Relaxed crystal structures

Sn2SiS4 (P21/c), relaxed in r2SCAN+rVV10:
{"group": "P2_1/c", "cell": {"a": 8.239, "b": 8.31, "c": 11.225, "beta": 117.2}, "sites": [["Sn", "4e", 0.0059, 0.241, 0.3933], ["Sn", "4e", 0.4503, 0.1519, 0.6955], ["Si", "4e", 0.2946, 0.7153, 0.48], ["S", "4e", 0.0652, 0.6312, 0.9139], ["S", "4e", 0.2469, 0.5365, 0.599], ["S", "4e", 0.3037, 0.6199, 0.3058], ["S", "4e", 0.4516, 0.1792, 0.3961]]}

SnS (Cmcm), relaxed in r2SCAN+rVV10:
{"group": "Cmcm", "cell": {"a": 4.062, "b": 11.566, "c": 4.063}, "sites": [["Sn", "4c", 0, 0.1251, 0.25], ["S", "4c", 0, 0.3476, 0.25]]}

SnS (R-3m), relaxed in r2SCAN+rVV10:
{"group": "R-3m", "cell": {"a": 3.914, "c": 23.663}, "sites": [["Sn", "6c", 0, 0, 0.3834], ["S", "6c", 0, 0, 0.1051]]}

SnS (Ama2), relaxed in r2SCAN+rVV10:
{"group": "Ama2", "cell": {"a": 4.043, "b": 11.582, "c": 4.17}, "sites": [["Sn", "4b", 0.25, 0.1254, 0.085], ["S", "4b", 0.25, 0.3472, 0.0178]]}

ZrSnS3 (Pnma), relaxed in r2SCAN+rVV10:
{"group": "Pnma", "cell": {"a": 9.302, "b": 3.728, "c": 13.83}, "sites": [["Zr", "4c", 0.1622, 0.25, 0.0484], ["Sn", "4c", 0.4555, 0.75, 0.1715], ["S", "4c", 0.9887, 0.75, 0.1079], ["S", "4c", 0.3298, 0.75, 0.9928], ["S", "4c", 0.2719, 0.25, 0.2167]]}

CaSnS2 (Cmcm), relaxed in r2SCAN+rVV10:
{"group": "Cmcm", "cell": {"a": 4.021, "b": 23.095, "c": 4.033}, "sites": [["Sn", "4c", 0, 0.066, 0.25], ["S", "4c", 0, 0.1868, 0.25], ["Ca", "4c", 0, 0.3113, 0.25], ["S", "4c", 0, 0.4277, 0.25]]}

SnS (Cmc21), relaxed in r2SCAN+rVV10:
{"group": "Cmc2_1", "cell": {"a": 3.977, "b": 11.472, "c": 4.328}, "sites": [["Sn", "4a", 0, 0.1212, 0], ["S", "4a", 0, 0.3451, 0.103]]}
